Relaxed crystal structures

CrI2 (C2/m), relaxed in r2SCAN+rVV10:
{"group": "C2/m", "cell": {"a": 7.506, "b": 3.93, "c": 7.49, "beta": 114.99}, "sites": [["Cr", "2a", 0, 0, 0], ["I", "4i", 0.2672, 0, 0.7573]]}

CrCl3 (R-3), relaxed in r2SCAN+rVV10:
{"group": "R-3", "cell": {"a": 5.96, "c": 17.238}, "sites": [["Cr", "6c", 0, 0, 0.3335], ["Cl", "18f", 0.3132, 0.3327, 0.256]]}

RbCrCl3 (C2/c), relaxed in r2SCAN+rVV10:
{"group": "C2/c", "cell": {"a": 7.028, "b": 11.901, "c": 6.136, "beta": 88.69}, "sites": [["Cr", "4a", 0, 0, 0], ["Rb", "4e", 0, 0.6647, 0.25], ["Cl", "4e", 0, 0.1572, 0.25], ["Cl", "8f", 0.2494, 0.9147, 0.1973]]}

CrCl2 (P21/c), relaxed in r2SCAN+rVV10:
{"group": "P2_1/c", "cell": {"a": 3.41, "b": 11.705, "c": 3.851, "beta": 117.82}, "sites": [["Cr", "2a", 0, 0, 0], ["Cl", "4e", 0.3627, 0.1195, 0.7363]]}

KCrCl3 (P2/m), relaxed in r2SCAN+rVV10:
{"group": "P2/m", "cell": {"a": 10.513, "b": 4.013, "c": 7.877, "beta": 114.94}, "sites": [["Cr", "2m", 0.1679, 0, -0.0012], ["K", "1e", 0.5, 0.5, 0], ["K", "1f", 0, 0.5, 0.5], ["Cl", "2m", 0.0726, 0, 0.225], ["Cl", "2m", 0.3919, 0, 0.2204], ["Cl", "2m", 0.7649, 0, 0.2469]]}
